Relaxed structures from a DFT study of a regular Al-O bond near the interface of Al2O3 on Al0.25Ga0.75N(0001)

They can include metastable forms and reference structures, such as a clean host or a free molecule. Learned potentials proposed many of the starting structures, and made any amorphous part.

A reaction's end (Al71Ga56H6N75O79), relaxed in r2SCAN:
287
Lattice="11.4785 0 0 -0.4415 11.47 0 -0.3357 -0.4538 23.5157" pbc="T T T"
N 3.487 0.887 0.02
N 5.575 3.179 0.041
N 2.525 3.999 0.126
N 10.945 4.795 0.116
N 7.84 5.495 0.067
N 0.797 10.093 0.063
N 0.352 1.684 0.199
N 8.718 2.398 0.151
N 4.708 6.291 0.202
N 6.917 8.595 0.188
N 6.532 0.166 0.318
N 1.731 7.082 0.278
N 10.037 7.845 0.327
N 3.945 9.331 0.257
N 9.109 10.923 0.331
Al 5.17 1.46 0.73
Ga 2.177 2.179 0.727
Ga 7.345 3.72 0.689
Ga 10.47 3.007 0.751
Ga 4.319 4.465 0.768
Ga 1.216 5.255 0.806
Ga 9.567 6.001 0.81
Ga 6.535 6.764 0.78
Al 3.483 7.575 0.844
Ga 2.561 10.625 0.762
Ga 10.952 11.341 0.808
Al 8.278 0.721 0.883
Ga 0.351 8.355 0.852
Ga 8.663 9.093 0.901
Al 5.662 9.839 0.863
N 5.165 1.395 2.674
N 2.147 2.171 2.703
N 10.509 2.972 2.705
N 7.392 3.729 2.688
N 4.31 4.493 2.728
N 6.517 6.802 2.736
N 3.392 7.563 2.732
N 5.655 9.896 2.749
N 2.546 10.673 2.724
N 8.234 0.686 2.761
N 1.233 5.308 2.759
N 9.606 6.017 2.764
N 0.388 8.311 2.793
N 8.719 9.095 2.818
N 10.942 11.375 2.752
Al 6.496 0.188 3.343
Al 3.437 0.936 3.339
Ga 5.633 3.196 3.321
Ga 2.542 3.979 3.344
Ga 4.747 6.287 3.35
Ga 3.863 9.369 3.348
Ga 0.36 1.701 3.356
Ga 8.729 2.478 3.355
Ga 10.944 4.749 3.379
Ga 7.826 5.505 3.357
Al 1.677 7.05 3.373
Ga 10.063 7.81 3.381
Ga 6.946 8.583 3.406
Ga 0.803 10.12 3.399
Ga 9.158 10.895 3.395
N 6.516 0.184 5.244
N 3.401 0.902 5.258
N 0.31 1.727 5.315
N 8.78 2.48 5.314
N 5.642 3.216 5.28
N 2.539 3.982 5.298
N 10.923 4.71 5.339
N 7.807 5.548 5.311
N 4.792 6.32 5.307
N 1.66 7.044 5.271
N 10.031 7.844 5.332
N 3.835 9.395 5.301
N 0.823 10.135 5.346
N 9.168 10.844 5.349
N 6.985 8.566 5.357
Ga 8.28 0.685 5.929
Ga 5.171 1.434 5.908
Ga 2.095 2.196 5.949
Al 10.501 2.963 5.947
Ga 7.413 3.737 5.917
Ga 4.319 4.511 5.885
Ga 1.218 5.264 5.944
Ga 9.602 6.032 5.918
Al 6.527 6.81 5.907
Ga 3.426 7.587 5.91
Ga 0.342 8.335 5.936
Al 8.731 9.09 5.931
Ga 5.63 9.873 5.916
Al 2.548 10.64 5.931
Ga 11.385 -0.075 5.965
N 4.274 4.503 7.824
N 6.533 6.811 7.794
N 8.751 9.102 7.827
N 2.568 10.618 7.835
N -0.062 -0.041 7.926
N 8.282 0.711 7.89
N 5.157 1.45 7.862
N 2.058 2.238 7.931
N 10.498 2.91 7.857
N 7.44 3.704 7.871
N 1.249 5.242 7.918
N 9.617 6.022 7.86
N 3.433 7.633 7.861
N 0.343 8.332 7.885
N 5.586 9.882 7.865
Ga 5.629 3.242 8.441
Ga 4.755 6.308 8.407
Ga 6.961 8.62 8.439
Ga 6.5 0.198 8.511
Ga 3.394 0.932 8.529
Al 8.751 2.454 8.466
Al 2.572 3.99 8.462
Ga 10.906 4.727 8.497
Ga 7.841 5.528 8.465
Ga 1.678 7.073 8.498
Ga 10.058 7.8 8.51
Al 3.859 9.383 8.472
Ga 0.807 10.108 8.543
Ga 9.19 10.887 8.501
Al 0.328 1.698 8.551
N 4.764 6.288 10.324
N 8.783 2.471 10.351
N 5.607 3.277 10.378
N 2.656 4.027 10.365
N 7.817 5.54 10.415
N 6.934 8.689 10.373
N 3.865 9.413 10.368
N 9.198 10.875 10.448
N 6.457 0.207 10.479
N 3.362 0.907 10.515
N 0.306 1.694 10.502
N 10.878 4.706 10.465
N 1.692 7.066 10.466
N 10.063 7.767 10.46
N 0.854 10.063 10.511
Ga 7.412 3.72 10.919
Ga 1.232 5.243 10.868
Ga 6.498 6.858 10.948
Ga 2.092 2.3 11.044
Al 10.467 2.945 11.048
Al 4.388 4.576 10.977
Ga 3.494 7.599 10.986
Ga 8.732 9.097 11.007
Al 5.602 9.9 10.996
Ga 8.279 0.691 11.067
Ga 5.126 1.526 11.051
Al 2.571 10.585 11.12
Ga -0.088 -0.209 11.195
Ga 9.546 6.011 11.175
Ga 0.337 8.277 11.157
H 1.564 0.519 12.5
H 8.331 0.698 12.6
O 4.757 4.765 12.731
O 1.119 5.123 12.688
O 6.565 7.28 12.727
O 5.367 9.857 12.737
O 7.361 3.375 12.756
O 3.85 7.44 12.794
O 8.99 8.911 12.83
H 1.348 1.136 12.867
O 4.75 2.049 12.871
O 10.431 3.009 12.874
O 2.63 10.637 12.925
O 1.964 2.748 12.98
O 9.007 6.077 13.014
O -0.334 10.586 13.001
O 0.203 7.894 13.056
Al 5.72 3.412 13.622
Al 8.11 7.584 13.558
Al 8.787 2.844 13.748
Al 0.506 3.71 13.685
Al 5.308 8.238 13.704
Al 3.974 5.982 13.821
Al 0.84 6.438 13.808
Al 4.195 10.68 13.829
Al 10.489 9.128 13.945
Al 3.329 2.257 14
Al 1.122 11.08 14.181
O 8.688 1.267 14.618
O -0.339 5.344 14.603
O 2.393 6.162 14.683
O 5.538 0.376 14.808
Al 9.347 5.687 14.803
O 6.952 8.512 14.763
O 4.17 3.627 14.85
O 5.092 6.727 14.935
O 4.26 9.267 14.882
O 3.076 0.746 14.951
O 0.427 0.777 15.015
O 9.618 7.58 14.99
O 6.69 2.907 15.09
O 9.049 3.933 15.066
O 9.451 10.161 15.136
Al 10.16 0.414 15.248
O 0.782 9.629 15.163
Al 7.037 1.075 15.427
O 0.854 3.351 15.404
O 7.532 5.833 15.505
Al 7.974 9.518 15.851
Al 6.499 7.197 16.022
Al 7.512 4.124 16.186
Al 4.495 0.755 16.331
Al -0.112 4.725 16.351
O 7.245 10.992 16.407
Al 0.558 1.908 16.524
Al 2.353 6.343 16.451
Al 4.37 3.886 16.6
Al 4.03 9.018 16.571
O 10.319 1.26 16.767
O 9.748 5.681 16.818
O 2.519 8.086 16.771
Al 0.998 9.108 16.805
O 0.737 6.126 16.907
Al 9.653 7.465 16.918
O 6.138 1.335 17.027
O 7.984 8.142 16.985
O 3.817 2.282 17.109
O 5.949 4.439 17.242
O 5.311 7.932 17.232
O 3.275 5.115 17.317
O 10.811 8.769 17.316
O 3.935 10.662 17.287
O -0.21 3.389 17.555
O 8.494 3.689 17.673
Al 7.148 0.288 17.927
Al 9.62 2.368 17.941
O 1.518 1.304 17.965
O 1.574 9.804 18.388
O 8.485 1.094 18.637
Al 9.08 5.236 18.564
Al 3.262 2.232 18.79
O 9.724 7.104 18.869
Al 5.066 7.578 18.956
Al 10.271 9.2 18.987
Al 1.515 -0.083 19.102
Al 5.891 4.546 19.068
O 5.888 10.706 19.087
O 2.097 3.578 19.211
O 8.673 10.012 19.21
Al 4.07 10.572 19.212
O -0.637 10.915 19.187
Al 0.271 3.352 19.339
Al 2.924 5.209 19.256
O 4.648 5.917 19.326
O 3.744 8.73 19.271
O 1.689 6.555 19.374
O 3.392 0.534 19.468
O 10.555 2.046 19.481
O 4.779 3.19 19.521
O 10.645 4.833 19.499
Al 1.946 8.359 19.538
Al 9.837 0.38 19.563
O 7.532 5.119 19.581
Al -0.181 6.565 19.696
Al 7.096 9.606 19.726
O 6.496 8.009 19.811
O 0.116 8.42 19.962
O 1.576 -0.34 21.024
O 6.703 1.987 21.215
O 0.539 3.513 21.224
O 3.036 5.028 21.18
O 3.975 10.534 21.192
O 9.28 0.521 21.289
O 3.402 2.201 21.438
Al 5.216 2.845 21.417
O 5.788 4.67 21.418
O 2.044 8.588 21.355
O 8.927 3.76 21.474
Al 7.586 5.043 21.517
O 10.811 6.28 21.461
O 7.22 9.679 21.498
Al 3.175 0.378 21.554
O 8.012 6.841 21.608
O 4.816 7.557 21.6
O 10.01 9.194 21.619
Al 0.467 9.519 21.63
Al 10.586 4.457 21.715
Al 8.322 2.032 21.769
Al 2.23 3.546 21.761
Al 4.462 5.809 21.847
Al 6.618 7.991 21.758
Al 3.667 8.925 21.907
Al 9.624 7.455 22.015
Al 8.735 10.392 22.029
H 0.012 1.208 22.693
H 6.224 -0.305 22.808
H 1.359 6.65 22.773

A reaction's end (Al71Ga56H6N75O79), relaxed in r2SCAN:
287
Lattice="11.4785 0 0 -0.4415 11.47 0 -0.3357 -0.4538 23.5157" pbc="T T T"
N 3.489 0.892 0.017
N 5.574 3.182 0.039
N 2.525 4.002 0.123
N 10.946 4.799 0.112
N 7.841 5.499 0.068
N 0.794 10.097 0.061
N 0.353 1.685 0.197
N 8.721 2.402 0.151
N 4.708 6.296 0.199
N 6.917 8.598 0.184
N 6.534 0.169 0.315
N 1.734 7.086 0.275
N 10.038 7.847 0.329
N 3.944 9.337 0.254
N 9.108 10.923 0.332
Al 5.173 1.461 0.727
Ga 2.178 2.182 0.725
Ga 10.474 3.01 0.747
Ga 7.349 3.722 0.687
Ga 4.319 4.47 0.764
Ga 1.217 5.258 0.802
Ga 9.57 6.003 0.81
Ga 6.537 6.767 0.777
Al 3.485 7.579 0.842
Ga 0.353 8.357 0.849
Ga 2.56 10.628 0.76
Ga 10.951 11.343 0.807
Al 8.282 0.724 0.881
Ga 8.664 9.094 0.902
Al 5.663 9.841 0.859
N 5.174 1.391 2.67
N 2.156 2.167 2.7
N 10.519 2.969 2.701
N 7.402 3.724 2.684
N 4.319 4.488 2.722
N 6.528 6.796 2.731
N 3.401 7.56 2.73
N 5.665 9.892 2.745
N 2.554 10.669 2.721
N 10.951 11.37 2.749
N 8.244 0.683 2.758
N 1.242 5.304 2.754
N 9.617 6.012 2.762
N 0.398 8.308 2.79
N 8.729 9.09 2.817
Al 6.508 0.184 3.336
Al 3.447 0.931 3.336
Ga 5.643 3.192 3.316
Ga 2.551 3.975 3.338
Ga 4.757 6.28 3.344
Ga 3.873 9.364 3.345
Ga 0.368 1.697 3.352
Ga 8.74 2.474 3.353
Ga 10.954 4.744 3.378
Ga 7.837 5.499 3.353
Al 1.685 7.044 3.369
Ga 10.075 7.805 3.379
Ga 6.957 8.576 3.401
Ga 0.812 10.115 3.397
Ga 9.167 10.891 3.393
N 6.538 0.175 5.235
N 3.418 0.891 5.255
N 0.323 1.716 5.309
N 8.797 2.468 5.312
N 5.659 3.207 5.273
N 2.555 3.973 5.29
N 10.94 4.698 5.338
N 7.827 5.534 5.306
N 4.811 6.304 5.3
N 1.675 7.032 5.265
N 10.052 7.832 5.329
N 3.856 9.382 5.298
N 0.84 10.124 5.345
N 9.186 10.833 5.346
N 7.008 8.551 5.35
Ga 8.3 0.674 5.929
Ga 5.194 1.423 5.896
Ga 2.107 2.189 5.938
Al 10.518 2.95 5.948
Ga 7.43 3.724 5.914
Ga 4.333 4.496 5.883
Ga 1.235 5.251 5.945
Ga 9.621 6.02 5.917
Al 6.547 6.794 5.899
Ga 3.443 7.568 5.896
Ga 0.362 8.323 5.935
Al 8.754 9.078 5.926
Ga 5.658 9.863 5.9
Al 2.567 10.626 5.926
Ga -0.075 -0.086 5.963
N 5.19 1.433 7.846
N 4.29 4.477 7.824
N 6.56 6.786 7.784
N 3.458 7.6 7.842
N 8.787 9.085 7.821
N 5.632 9.864 7.844
N 2.599 10.595 7.835
N -0.034 -0.057 7.925
N 8.308 0.694 7.891
N 2.07 2.226 7.913
N 10.519 2.892 7.86
N 7.462 3.685 7.868
N 1.271 5.225 7.919
N 9.642 6.005 7.859
N 0.373 8.314 7.886
Ga 5.652 3.222 8.438
Ga 4.783 6.281 8.397
Ga 6.999 8.592 8.421
Al 3.911 9.345 8.423
Ga 6.525 0.18 8.509
Ga 3.418 0.936 8.489
Al 8.772 2.437 8.469
Al 2.588 3.966 8.473
Ga 10.93 4.709 8.5
Ga 7.869 5.505 8.463
Ga 1.705 7.051 8.5
Ga 10.088 7.782 8.512
Ga 0.828 10.09 8.539
Ga 9.218 10.87 8.506
Al 0.351 1.681 8.555
N 4.8 6.253 10.313
N 3.958 9.35 10.304
N 8.8 2.452 10.355
N 5.626 3.252 10.376
N 2.665 3.984 10.379
N 7.854 5.506 10.412
N 6.994 8.642 10.351
N 6.484 0.181 10.485
N 3.388 0.907 10.45
N 0.321 1.672 10.512
N 10.904 4.684 10.464
N 1.726 7.041 10.473
N 10.106 7.747 10.465
N 0.908 10.05 10.525
N 9.246 10.86 10.451
Ga 7.425 3.694 10.925
Ga 1.256 5.213 10.883
Ga 6.537 6.82 10.939
Al 2.682 10.562 10.93
Ga 5.133 1.505 11.048
Al 4.397 4.545 10.969
Ga 3.537 7.564 10.97
Ga 8.777 9.082 11
Al 5.679 9.851 10.967
Ga 8.316 0.666 11.071
Ga 2.091 2.243 11.098
Al 10.481 2.928 11.056
Ga -0.031 -0.194 11.223
Ga 9.578 5.989 11.176
Ga 0.378 8.263 11.162
H 8.377 0.695 12.606
O 4.74 4.757 12.721
O 1.095 5.123 12.703
O 6.62 7.194 12.728
O 5.599 9.753 12.722
O 3.105 10.644 12.674
O 7.329 3.349 12.765
O 3.888 7.42 12.783
O 9.003 8.911 12.828
H 2.757 -0.103 12.879
H 1.9 0.523 12.878
O 4.692 2.053 12.864
O 10.403 3.023 12.878
O 1.886 2.71 12.981
O 9.05 6.067 13.019
O -0.404 10.68 13.032
O 0.222 7.943 13.081
Al 5.669 3.409 13.618
Al 8.148 7.571 13.562
Al 8.772 2.854 13.74
Al 0.485 3.693 13.703
Al 5.372 8.145 13.684
Al 3.949 5.956 13.825
Al 0.811 6.447 13.809
Al 4.477 10.611 13.778
Al 10.471 9.183 13.944
Al 3.252 2.248 13.999
Al 1.311 -0.144 14.291
O -0.354 5.357 14.624
O 8.598 1.306 14.65
O 2.371 6.194 14.68
O 5.505 0.41 14.805
O 4.094 3.647 14.837
Al 9.34 5.681 14.82
O 6.966 8.475 14.764
O 4.35 9.241 14.848
O 5.095 6.683 14.929
O 2.977 0.799 15.033
O 9.616 7.593 14.995
O 0.202 0.944 15.062
O 6.605 2.946 15.116
O 9.014 3.93 15.073
O 0.736 9.792 15.185
O 9.404 10.184 15.152
Al 9.995 0.446 15.361
O 0.845 3.393 15.444
Al 6.972 1.134 15.459
O 7.534 5.841 15.513
Al 7.937 9.517 15.865
Al 6.488 7.184 16.031
Al 7.472 4.146 16.187
Al 4.404 0.771 16.328
Al -0.118 4.755 16.369
Al 2.325 6.382 16.446
O 7.228 11.014 16.42
Al 4.024 9.028 16.53
Al 0.455 1.969 16.586
Al 4.328 3.914 16.587
O 2.486 8.14 16.712
O 9.735 5.697 16.827
Al 0.985 9.185 16.799
O 10.211 1.256 16.887
O 0.716 6.162 16.927
Al 9.65 7.485 16.913
O 6.078 1.335 17.042
O 7.97 8.146 16.999
O 3.786 2.318 17.134
O 5.91 4.475 17.241
O 5.285 7.932 17.22
O 3.249 5.158 17.316
O 10.803 8.797 17.313
O 3.902 10.662 17.259
O -0.271 3.416 17.574
O 8.44 3.728 17.687
Al 7.104 0.302 17.943
O 1.438 1.328 17.981
Al 9.529 2.403 18.016
O 1.562 9.836 18.398
Al 9.06 5.273 18.571
O 8.398 1.129 18.714
Al 3.288 2.271 18.829
O 9.715 7.13 18.872
Al 5.047 7.589 18.949
Al 10.252 9.215 18.989
Al 1.486 -0.053 19.113
Al 5.879 4.568 19.068
O 5.849 10.694 19.076
O 2.086 3.599 19.211
O 8.647 10.032 19.191
Al 4.031 10.574 19.191
O -0.662 10.928 19.212
Al 0.252 3.356 19.348
Al 2.903 5.236 19.253
O 4.631 5.93 19.334
O 3.719 8.732 19.258
O 3.373 0.552 19.448
O 1.673 6.577 19.377
O 10.502 2.075 19.518
O 4.789 3.202 19.537
O 10.626 4.851 19.51
Al 1.926 8.38 19.541
Al 9.803 0.391 19.563
O 7.514 5.147 19.589
Al -0.191 6.583 19.699
Al 7.075 9.615 19.72
O 6.48 8.015 19.804
O 0.103 8.44 19.961
O 1.564 -0.321 21.029
O 6.699 1.992 21.229
O 0.531 3.522 21.223
O 3.022 5.043 21.18
O 3.953 10.542 21.177
O 9.271 0.522 21.299
O 3.394 2.211 21.425
Al 5.218 2.856 21.433
O 5.781 4.682 21.427
O 2.031 8.603 21.356
O 8.916 3.772 21.474
Al 7.577 5.054 21.523
O 10.809 6.295 21.464
O 7.208 9.686 21.492
Al 3.166 0.387 21.556
O 8.006 6.851 21.609
O 4.806 7.57 21.598
O 9.997 9.201 21.616
Al 0.455 9.534 21.629
Al 10.577 4.469 21.71
Al 8.322 2.038 21.768
Al 2.223 3.558 21.758
Al 4.453 5.82 21.843
Al 6.61 7.998 21.753
Al 3.656 8.936 21.905
Al 9.617 7.463 22.018
Al 8.724 10.395 22.031
H 0.014 1.206 22.69
H 6.23 -0.3 22.804
H 1.362 6.654 22.77

A reaction's end (Al71Ga56H6N75O79), relaxed in HSE06:
287
Lattice="11.4785 0 0 -0.4415 11.47 0 -0.3357 -0.4538 23.5157" pbc="T T T"
N 3.485 0.887 0.022
N 5.572 3.18 0.049
N 2.524 3.999 0.125
N 10.946 4.794 0.122
N 7.838 5.496 0.074
N 0.796 10.094 0.069
N 0.351 1.684 0.209
N 8.718 2.399 0.16
N 4.706 6.291 0.207
N 6.915 8.596 0.192
N 6.529 0.166 0.325
N 1.73 7.083 0.286
N 10.036 7.846 0.33
N 3.942 9.332 0.258
N 9.109 10.924 0.332
Al 5.167 1.46 0.733
Ga 2.178 2.18 0.731
Ga 7.343 3.72 0.692
Ga 10.47 3.007 0.757
Ga 4.315 4.466 0.77
Ga 1.217 5.256 0.808
Ga 9.566 6.002 0.811
Ga 6.533 6.766 0.783
Al 3.482 7.576 0.849
Ga 2.561 10.626 0.764
Ga 10.95 11.342 0.813
Al 8.277 0.72 0.887
Ga 0.35 8.355 0.856
Ga 8.662 9.095 0.902
Al 5.659 9.839 0.866
N 5.163 1.397 2.678
N 2.146 2.173 2.706
N 10.508 2.973 2.711
N 7.391 3.729 2.692
N 4.308 4.494 2.73
N 6.516 6.803 2.738
N 3.392 7.566 2.737
N 2.544 10.673 2.725
N 8.234 0.686 2.765
N 1.233 5.307 2.762
N 9.605 6.017 2.766
N 0.386 8.313 2.797
N 8.718 9.095 2.819
N 5.653 9.895 2.752
N 10.941 11.375 2.756
Al 6.495 0.188 3.342
Al 3.436 0.935 3.341
Ga 5.631 3.197 3.322
Ga 2.542 3.98 3.347
Ga 3.861 9.372 3.35
Ga 0.358 1.702 3.358
Ga 8.728 2.479 3.356
Ga 10.942 4.751 3.381
Ga 7.824 5.506 3.358
Ga 4.746 6.288 3.351
Al 1.675 7.05 3.375
Ga 10.062 7.811 3.383
Ga 6.946 8.582 3.407
Ga 0.802 10.121 3.402
Ga 9.156 10.893 3.397
N 6.516 0.185 5.244
N 3.4 0.904 5.26
N 0.309 1.728 5.317
N 8.778 2.481 5.316
N 5.64 3.217 5.281
N 2.539 3.982 5.3
N 10.921 4.713 5.341
N 7.806 5.549 5.312
N 4.79 6.321 5.308
N 1.659 7.045 5.273
N 10.03 7.845 5.334
N 3.835 9.396 5.302
N 0.821 10.136 5.348
N 6.984 8.568 5.357
N 9.168 10.845 5.35
Ga 8.28 0.686 5.928
Ga 5.17 1.434 5.906
Ga 2.092 2.198 5.95
Al 10.5 2.964 5.946
Ga 7.411 3.738 5.917
Ga 4.317 4.512 5.886
Ga 1.217 5.263 5.944
Ga 9.6 6.033 5.92
Al 6.526 6.811 5.908
Ga 3.425 7.589 5.91
Ga 0.342 8.337 5.936
Al 8.73 9.091 5.932
Ga 5.628 9.875 5.914
Al 2.547 10.64 5.93
Ga 11.384 -0.073 5.967
N 4.273 4.504 7.825
N 6.532 6.812 7.795
N 8.75 9.104 7.828
N 2.567 10.619 7.834
N -0.062 -0.04 7.927
N 8.281 0.713 7.889
N 5.156 1.452 7.86
N 2.057 2.239 7.931
N 10.497 2.913 7.856
N 7.436 3.707 7.87
N 1.247 5.244 7.918
N 9.616 6.023 7.861
N 3.433 7.633 7.861
N 0.343 8.332 7.884
N 5.586 9.885 7.862
Ga 5.626 3.243 8.44
Ga 4.755 6.308 8.407
Ga 6.959 8.622 8.435
Ga 6.498 0.199 8.509
Ga 3.393 0.933 8.527
Al 8.749 2.458 8.459
Al 2.571 3.991 8.463
Ga 10.905 4.728 8.496
Ga 7.841 5.53 8.464
Ga 1.678 7.074 8.498
Ga 10.057 7.802 8.507
Al 3.859 9.385 8.466
Ga 0.807 10.108 8.541
Ga 9.189 10.89 8.5
Al 0.327 1.7 8.551
N 8.781 2.479 10.342
N 4.765 6.288 10.325
N 5.605 3.278 10.376
N 2.653 4.027 10.365
N 7.814 5.543 10.413
N 6.934 8.693 10.37
N 3.865 9.415 10.362
N 9.2 10.879 10.448
N 6.458 0.211 10.477
N 3.36 0.909 10.511
N 0.305 1.695 10.504
N 10.876 4.71 10.462
N 1.692 7.065 10.465
N 10.062 7.769 10.457
N 0.853 10.062 10.509
Ga 7.408 3.723 10.916
Ga 1.23 5.243 10.868
Ga 6.498 6.863 10.947
Ga 5.124 1.526 11.045
Ga 2.09 2.301 11.044
Al 10.464 2.949 11.042
Al 4.386 4.575 10.978
Ga 3.495 7.601 10.978
Ga 8.733 9.1 11.004
Al 5.601 9.904 10.991
Ga 8.281 0.699 11.055
Al 2.571 10.587 11.113
Ga -0.085 -0.207 11.191
Ga 9.543 6.015 11.17
Ga 0.337 8.276 11.155
H 1.605 0.514 12.498
H 8.343 0.739 12.593
O 4.746 4.761 12.738
O 1.109 5.117 12.687
O 6.574 7.296 12.723
O 5.361 9.867 12.733
O 7.352 3.373 12.751
O 3.862 7.451 12.784
O 9 8.915 12.826
H 1.34 1.12 12.856
O 4.749 2.043 12.863
O 10.423 3.011 12.869
O 2.631 10.636 12.918
O 1.962 2.741 12.982
O 9.007 6.086 13.012
O -0.324 10.59 13
O 0.207 7.89 13.054
Al 5.714 3.401 13.625
Al 8.118 7.592 13.557
Al 8.775 2.842 13.746
Al 0.498 3.705 13.681
Al 5.315 8.251 13.698
Al 3.983 6.002 13.81
Al 0.838 6.431 13.807
Al 4.189 10.686 13.829
Al 10.498 9.132 13.941
Al 3.332 2.242 13.994
Al 1.121 11.073 14.186
O 8.694 1.266 14.617
O -0.343 5.346 14.6
O 2.402 6.162 14.67
O 5.542 0.377 14.806
Al 9.343 5.691 14.8
O 6.96 8.518 14.758
O 3.086 0.729 14.942
O 4.182 3.592 14.858
O 5.099 6.742 14.925
O 4.267 9.274 14.88
O 0.434 0.771 15.025
O 9.612 7.583 14.989
O 6.704 2.902 15.084
O 9.043 3.94 15.057
O 9.46 10.164 15.13
Al 10.166 0.416 15.249
O 0.776 9.621 15.163
Al 7.043 1.071 15.423
O 0.832 3.346 15.402
O 7.531 5.835 15.518
Al 7.988 9.516 15.842
Al 6.504 7.207 16.015
Al 7.516 4.124 16.185
Al 4.505 0.747 16.33
Al -0.116 4.723 16.346
Al 2.36 6.333 16.441
O 7.257 10.99 16.398
Al 0.555 1.909 16.53
Al 4.375 3.868 16.604
Al 4.032 9.013 16.567
O 10.322 1.266 16.765
O 9.751 5.678 16.816
O 2.522 8.08 16.761
Al 0.997 9.091 16.801
O 0.743 6.123 16.887
Al 9.648 7.459 16.919
O 6.147 1.323 17.02
O 7.986 8.147 16.98
O 3.821 2.265 17.119
O 5.95 4.421 17.245
O 5.312 7.929 17.232
O 3.277 5.104 17.311
O 10.809 8.76 17.319
O 3.939 10.656 17.288
O -0.206 3.391 17.558
O 8.501 3.69 17.671
Al 7.157 0.276 17.918
Al 9.623 2.367 17.942
O 1.515 1.308 17.976
O 1.567 9.794 18.384
O 8.491 1.086 18.63
Al 9.083 5.23 18.566
Al 3.259 2.227 18.796
O 9.723 7.092 18.865
Al 5.063 7.579 18.955
Al 10.278 9.204 18.986
Al 1.518 -0.089 19.102
Al 5.89 4.544 19.068
O 5.893 10.701 19.082
O 2.099 3.576 19.22
O 8.679 10.007 19.226
Al 4.072 10.567 19.209
O -0.637 10.917 19.189
Al 0.271 3.35 19.341
Al 2.926 5.207 19.255
O 4.648 5.917 19.32
O 3.739 8.728 19.27
O 1.683 6.553 19.372
O 3.39 0.526 19.468
O 10.551 2.047 19.481
O 4.776 3.193 19.527
O 10.644 4.829 19.503
Al 1.941 8.356 19.54
Al 9.837 0.381 19.567
O 7.531 5.11 19.584
Al -0.187 6.562 19.698
Al 7.098 9.607 19.733
O 6.486 8.015 19.818
O 0.111 8.416 19.966
O 1.578 -0.347 21.023
O 6.704 2.002 21.226
O 0.539 3.516 21.225
O 3.039 5.027 21.18
O 3.972 10.53 21.19
O 9.274 0.523 21.291
O 3.402 2.197 21.438
Al 5.213 2.851 21.422
O 5.785 4.674 21.423
O 2.04 8.586 21.354
O 8.926 3.761 21.485
Al 7.583 5.041 21.522
O 10.801 6.278 21.461
O 7.222 9.676 21.503
Al 3.175 0.373 21.554
O 8.007 6.84 21.613
O 4.812 7.556 21.606
O 10.013 9.194 21.629
Al 0.467 9.518 21.634
Al 10.584 4.457 21.719
Al 8.319 2.035 21.779
Al 2.232 3.546 21.756
Al 6.614 7.991 21.762
Al 4.461 5.809 21.853
Al 3.663 8.923 21.907
Al 9.619 7.455 22.019
Al 8.736 10.392 22.029
H 0.011 1.209 22.705
H 6.223 -0.308 22.817
H 1.363 6.653 22.783
